Relaxed point defects in ThCo3Si2 (P6/mmm)

Each is one defect in a periodic cell, named by the atoms that it adds and removes. Nearby atoms may have rearranged, and its site needn't be the most stable one. Unless it was free, the lattice is the bulk crystal's, which may come from another functional.

One interstitial C atom (CCo6Si4Th2, net moment 0.7 μB), relaxed in r2SCAN with the lattice free:
13
Lattice="2.5994 4.5025 0 -8.0576 -4.3529 -0.0001 -0.0001 0 7.1338" pbc="T T T"
Si -2.773 -1.377 0.014
Si -2.653 1.555 0.014
Co -6.742 -2.088 1.593
Co -4.013 -2.162 1.762
Co -2.713 0.089 1.762
Th -8.042 -4.339 3.547
Si -2.845 -1.336 3.563
Si -2.581 1.513 3.563
C -6.742 -2.088 3.654
Co -4.013 -2.162 5.387
Co -2.713 0.089 5.387
Co -6.742 -2.088 5.602
Th -8.042 -4.339 7.129
